Relaxed structures from a DFT study of COOH adsorbed on Ni/Si-terminated NiSi(010) (axes b < a < c)

They can include metastable forms and reference structures, such as a clean host or a free molecule. Learned potentials proposed many of the starting structures, and made any amorphous part.

A slab (CHNi40O2Si40), relaxed in rev-vdW-DF2 with the first 32 atoms held:
84
Lattice="11.2008 0 0 -5.6004 10.3126 0 0 0 22.5" pbc="T T F"
Ni 1.742 0.04 6
Ni 7.342 0.04 6
Si -0.473 0.931 6
Si 5.128 0.931 6
Ni 1.058 2.618 6
Ni 6.659 2.618 6
Si 3.273 3.509 6
Si 8.873 3.509 6
Ni 1.742 5.196 6
Ni 7.343 5.196 6
Si -0.473 6.087 6
Si 5.128 6.087 6
Ni 1.058 7.774 6
Ni 6.659 7.774 6
Si -2.328 8.666 6
Si 3.273 8.666 6
Si 2.328 1.647 7.682
Si 7.928 1.647 7.682
Ni -1.058 2.538 7.682
Ni 4.542 2.538 7.682
Si 0.473 4.225 7.682
Si 6.073 4.225 7.682
Ni -1.742 5.117 7.682
Ni 3.858 5.117 7.682
Si -3.273 6.803 7.682
Si 2.328 6.803 7.682
Ni -1.058 7.695 7.682
Ni 4.542 7.695 7.682
Si 0.473 9.382 7.682
Si 6.073 9.382 7.682
Ni -1.742 10.273 7.682
Ni 3.858 10.273 7.682
Si -0.444 0.925 9.341
Si 8.839 3.525 9.318
Ni 7.326 5.217 9.349
Si -0.455 6.112 9.323
Ni 1.064 7.785 9.347
Ni 6.642 7.781 9.343
Ni 1.753 0.048 9.371
Ni 7.335 0.038 9.393
Si 5.127 0.93 9.358
Ni 1.08 2.632 9.384
Ni 6.645 2.63 9.355
Si 3.281 3.529 9.357
Ni 1.762 5.209 9.364
Si 5.105 6.082 9.38
Si -2.335 8.681 9.355
Si 3.268 8.656 9.355
Ni -1.063 2.549 10.935
Ni -1.745 5.151 10.949
Si 7.998 1.666 10.996
Ni 4.532 2.558 11.03
Si 0.416 4.277 10.99
Si -3.284 6.82 11.024
Ni -1.094 7.693 11.017
Si 6.051 9.347 11.031
Ni 3.869 10.252 11.007
Si 2.354 1.634 11.063
Si 6.083 4.225 11.053
Ni 3.896 5.107 11.149
Si 2.328 6.779 11.058
Ni 4.514 7.672 11.057
Si 0.448 9.343 11.051
Ni -1.71 10.285 11.081
Ni 7.351 0.093 12.511
Ni 0.966 2.677 12.477
Ni 6.81 2.697 12.545
Ni 1.713 0.058 12.558
Si -0.415 0.909 12.62
Si 5.269 1.029 12.629
Ni 1.673 5.215 12.581
Ni 7.403 5.228 12.569
Ni 1.026 7.773 12.584
Ni 6.671 7.812 12.6
Si 3.111 3.459 12.674
Si 8.946 3.532 12.673
Si -0.472 6.037 12.695
Si 5.267 6.073 12.71
Si -2.411 8.642 12.673
Si 3.152 8.636 12.67
C 4.505 1.746 14.241
O 3.747 2.793 14.216
H 5.361 0.549 15.416
O 4.775 1.333 15.473

A slab (CHNi40O2Si40), relaxed in rev-vdW-DF2 with the first 32 atoms held:
84
Lattice="11.2008 0 0 -5.6004 10.3126 0 0 0 22.5" pbc="T T F"
Ni 1.742 0.04 6
Ni 7.342 0.04 6
Si -0.473 0.931 6
Si 5.128 0.931 6
Ni 1.058 2.618 6
Ni 6.659 2.618 6
Si 3.273 3.509 6
Si 8.873 3.509 6
Ni 1.742 5.196 6
Ni 7.343 5.196 6
Si -0.473 6.087 6
Si 5.128 6.087 6
Ni 1.058 7.774 6
Ni 6.659 7.774 6
Si -2.328 8.666 6
Si 3.273 8.666 6
Si 2.328 1.647 7.682
Si 7.928 1.647 7.682
Ni -1.058 2.538 7.682
Ni 4.542 2.538 7.682
Si 0.473 4.225 7.682
Si 6.073 4.225 7.682
Ni -1.742 5.117 7.682
Ni 3.858 5.117 7.682
Si -3.273 6.803 7.682
Si 2.328 6.803 7.682
Ni -1.058 7.695 7.682
Ni 4.542 7.695 7.682
Si 0.473 9.382 7.682
Si 6.073 9.382 7.682
Ni -1.742 10.273 7.682
Ni 3.858 10.273 7.682
Ni 7.361 0.044 9.342
Ni 1.745 0.051 9.342
Si 8.85 3.504 9.343
Si -0.444 6.104 9.324
Ni 1.073 7.799 9.341
Si -2.343 8.687 9.324
Si -0.46 0.922 9.353
Si 5.132 0.948 9.359
Ni 1.07 2.623 9.393
Ni 6.651 2.627 9.374
Si 3.278 3.508 9.367
Ni 1.756 5.204 9.366
Ni 7.324 5.203 9.386
Si 5.12 6.103 9.355
Ni 6.641 7.789 9.362
Si 3.295 8.668 9.369
Si 7.962 1.607 11.027
Ni -1.063 2.513 11.008
Si 0.395 4.242 10.999
Ni -1.745 5.134 10.953
Ni 3.863 5.137 11.04
Si 2.329 6.826 11.036
Si -3.231 6.853 11.002
Ni -1.063 7.725 10.956
Si 0.479 9.394 11.021
Si 6.088 9.365 11.048
Ni -1.712 10.268 11.022
Si 2.346 1.603 11.059
Ni 4.503 2.545 11.096
Si 6.032 4.218 11.058
Ni 4.515 7.698 11.107
Ni 3.899 10.252 11.057
Ni 6.699 2.632 12.535
Ni 1.061 2.683 12.523
Ni 7.409 5.242 12.487
Ni 1.607 5.286 12.51
Ni 1.765 0.037 12.601
Ni 7.337 0.067 12.592
Si 8.816 3.486 12.628
Ni 1.016 7.811 12.565
Ni 6.713 7.798 12.59
Si -0.354 0.914 12.674
Si 5.222 0.909 12.658
Si 3.142 3.625 12.656
Si -0.526 6.122 12.668
Si 5.253 6.061 12.671
Si -2.34 8.611 12.704
Si 3.155 8.64 12.721
O 3.96 4.048 14.231
C 4.694 5.103 14.26
H 5.739 6.175 15.402
O 5.141 5.399 15.471

A slab (CHNi40O2Si40), relaxed in rev-vdW-DF2 with the first 32 atoms held:
84
Lattice="11.2008 0 0 -5.6004 10.3126 0 0 0 22.5" pbc="T T F"
Ni 1.742 0.04 6
Ni 7.342 0.04 6
Si -0.473 0.931 6
Si 5.128 0.931 6
Ni 1.058 2.618 6
Ni 6.659 2.618 6
Si 3.273 3.509 6
Si 8.873 3.509 6
Ni 1.742 5.196 6
Ni 7.343 5.196 6
Si -0.473 6.087 6
Si 5.128 6.087 6
Ni 1.058 7.774 6
Ni 6.659 7.774 6
Si -2.328 8.666 6
Si 3.273 8.666 6
Si 2.328 1.647 7.682
Si 7.928 1.647 7.682
Ni -1.058 2.538 7.682
Ni 4.542 2.538 7.682
Si 0.473 4.225 7.682
Si 6.073 4.225 7.682
Ni -1.742 5.117 7.682
Ni 3.858 5.117 7.682
Si -3.273 6.803 7.682
Si 2.328 6.803 7.682
Ni -1.058 7.695 7.682
Ni 4.542 7.695 7.682
Si 0.473 9.382 7.682
Si 6.073 9.382 7.682
Ni -1.742 10.273 7.682
Ni 3.858 10.273 7.682
Ni 1.051 2.621 9.332
Si 3.257 3.534 9.333
Si 8.854 3.506 9.337
Ni 7.35 5.208 9.349
Si -0.452 6.087 9.332
Ni 1.057 7.787 9.341
Si -2.334 8.682 9.343
Si 3.256 8.674 9.349
Ni 1.741 0.046 9.377
Ni 7.339 0.048 9.367
Si -0.485 0.937 9.354
Si 5.138 0.915 9.362
Ni 6.653 2.629 9.354
Ni 1.745 5.219 9.374
Si 5.135 6.103 9.357
Ni 6.665 7.792 9.403
Si 2.359 1.654 11.017
Ni -1.097 2.533 11.021
Ni 4.539 2.568 10.965
Si 0.478 4.16 11.006
Si 6.071 4.242 11.029
Ni -1.722 5.1 10.998
Ni 3.88 5.146 11.04
Si -3.224 6.785 11.047
Ni -1.067 7.67 10.986
Ni 4.504 7.712 11.036
Si 6.013 9.412 11.034
Ni 3.835 10.286 11.048
Si 7.907 1.646 11.059
Si 2.298 6.841 11.089
Si 0.472 9.336 11.055
Ni -1.703 10.267 11.082
Ni 1.722 0.095 12.54
Ni 1.772 5.17 12.53
Ni 6.682 7.837 12.508
Ni 7.287 0.08 12.602
Si 5.169 1.02 12.65
Ni 1.086 2.631 12.574
Ni 6.657 2.693 12.589
Ni 7.353 5.236 12.586
Si -0.324 5.96 12.576
Si 5.233 6.103 12.65
Si -0.41 0.928 12.688
Si 3.243 3.445 12.676
Si 8.808 3.492 12.687
Si -2.393 8.686 12.662
Si 3.155 8.659 12.67
Ni 0.972 7.812 12.778
C -0.195 8.256 14.207
O -1.475 8.516 14.153
H 1.179 8.127 15.472
O 0.217 8.309 15.473

A slab (CHNi40O2Si40), relaxed in rev-vdW-DF2 with the first 32 atoms held:
84
Lattice="11.2008 0 0 -5.6004 10.3126 0 0 0 22.5" pbc="T T F"
Ni 1.742 0.04 6
Ni 7.342 0.04 6
Si -0.473 0.931 6
Si 5.128 0.931 6
Ni 1.058 2.618 6
Ni 6.659 2.618 6
Si 3.273 3.509 6
Si 8.873 3.509 6
Ni 1.742 5.196 6
Ni 7.343 5.196 6
Si -0.473 6.087 6
Si 5.128 6.087 6
Ni 1.058 7.774 6
Ni 6.659 7.774 6
Si -2.328 8.666 6
Si 3.273 8.666 6
Si 2.328 1.647 7.682
Si 7.928 1.647 7.682
Ni -1.058 2.538 7.682
Ni 4.542 2.538 7.682
Si 0.473 4.225 7.682
Si 6.073 4.225 7.682
Ni -1.742 5.117 7.682
Ni 3.858 5.117 7.682
Si -3.273 6.803 7.682
Si 2.328 6.803 7.682
Ni -1.058 7.695 7.682
Ni 4.542 7.695 7.682
Si 0.473 9.382 7.682
Si 6.073 9.382 7.682
Ni -1.742 10.273 7.682
Ni 3.858 10.273 7.682
Ni 1.761 0.043 9.342
Ni 7.34 0.048 9.349
Si 3.245 3.5 9.341
Si 5.166 6.105 9.315
Ni 6.679 7.799 9.348
Si 3.258 8.69 9.323
Si -0.466 0.949 9.357
Si 5.136 0.923 9.353
Ni 1.048 2.629 9.37
Ni 6.669 2.621 9.394
Si 8.877 3.505 9.361
Ni 1.722 5.205 9.385
Ni 7.358 5.204 9.357
Si -0.479 6.11 9.357
Ni 1.041 7.791 9.363
Si -2.302 8.658 9.382
Ni 3.862 5.133 10.93
Ni 4.543 7.728 10.946
Si 2.35 1.612 11.032
Ni 4.53 2.513 11.007
Si 5.999 4.244 10.996
Ni -1.73 5.136 11.028
Si 2.38 6.856 10.991
Si 6.084 9.399 11.023
Ni 3.895 10.275 11.023
Si 7.948 1.607 11.055
Ni -1.092 2.548 11.09
Si 0.448 4.208 11.063
Si -3.283 6.804 11.055
Si 0.471 9.354 11.055
Ni -1.713 10.252 11.052
Ni -1.096 7.68 11.152
Ni 6.643 2.672 12.512
Ni 1.834 5.253 12.477
Ni 7.184 5.277 12.544
Ni 7.369 0.033 12.587
Ni 1.731 0.075 12.603
Ni 1.091 2.635 12.559
Si 3.217 3.486 12.627
Si 8.723 3.61 12.631
Ni 1.126 7.795 12.585
Ni 6.596 7.809 12.568
Si -0.388 0.908 12.68
Si 5.243 0.901 12.666
Si -0.31 6.036 12.672
Si 5.048 6.113 12.671
Si -2.466 8.647 12.718
Si 3.273 8.612 12.699
C -1.729 4.343 14.241
O -0.955 5.38 14.212
H 8.582 3.179 15.422
O -2.021 3.955 15.475

A slab (CHNi40O2Si40), relaxed in rev-vdW-DF2 with the first 32 atoms held:
84
Lattice="11.2008 0 0 -5.6004 10.3126 0 0 0 22.5" pbc="T T F"
Ni 1.742 0.04 6
Ni 7.342 0.04 6
Si -0.473 0.931 6
Si 5.128 0.931 6
Ni 1.058 2.618 6
Ni 6.659 2.618 6
Si 3.273 3.509 6
Si 8.873 3.509 6
Ni 1.742 5.196 6
Ni 7.343 5.196 6
Si -0.473 6.087 6
Si 5.128 6.087 6
Ni 1.058 7.774 6
Ni 6.659 7.774 6
Si -2.328 8.666 6
Si 3.273 8.666 6
Si 2.328 1.647 7.682
Si 7.928 1.647 7.682
Ni -1.058 2.538 7.682
Ni 4.542 2.538 7.682
Si 0.473 4.225 7.682
Si 6.073 4.225 7.682
Ni -1.742 5.117 7.682
Ni 3.858 5.117 7.682
Si -3.273 6.803 7.682
Si 2.328 6.803 7.682
Ni -1.058 7.695 7.682
Ni 4.542 7.695 7.682
Si 0.473 9.382 7.682
Si 6.073 9.382 7.682
Ni -1.742 10.273 7.682
Ni 3.858 10.273 7.682
Ni 7.326 0.061 9.349
Si -0.455 0.956 9.323
Ni 1.064 2.629 9.347
Ni 6.642 2.625 9.343
Si 5.156 6.081 9.34
Si 3.239 8.681 9.318
Ni 1.762 0.053 9.364
Si 5.106 0.926 9.38
Si 3.269 3.5 9.355
Si 8.866 3.525 9.355
Ni 1.735 5.195 9.393
Ni 7.354 5.204 9.371
Si -0.473 6.086 9.358
Ni 1.044 7.787 9.354
Ni 6.681 7.788 9.385
Si -2.319 8.686 9.357
Ni 4.537 7.706 10.935
Ni 3.856 10.307 10.949
Si 7.917 1.664 11.024
Ni -1.094 2.538 11.018
Si 0.449 4.186 11.05
Si 6.051 4.191 11.032
Ni 3.869 5.096 11.006
Si 2.397 6.823 10.996
Ni -1.068 7.714 11.028
Si 6.016 9.433 10.99
Si 2.328 1.623 11.057
Ni 4.514 2.517 11.057
Ni -1.709 5.129 11.083
Si -3.246 6.79 11.063
Si 0.483 9.381 11.053
Ni -1.704 10.263 11.149
Ni 1.752 5.249 12.51
Ni 6.567 7.834 12.477
Ni 1.21 7.854 12.546
Ni 1.672 0.06 12.58
Ni 7.403 0.071 12.569
Ni 1.027 2.617 12.584
Ni 6.671 2.656 12.6
Ni 7.313 5.215 12.558
Si 5.186 6.066 12.62
Si -0.33 6.185 12.629
Si -0.473 0.881 12.696
Si 5.268 0.917 12.71
Si 3.152 3.48 12.67
Si 8.79 3.486 12.673
Si -2.489 8.617 12.675
Si 3.347 8.689 12.674
C -1.068 6.926 14.241
O -1.842 7.962 14.215
H -0.167 5.765 15.417
O -0.765 6.54 15.473
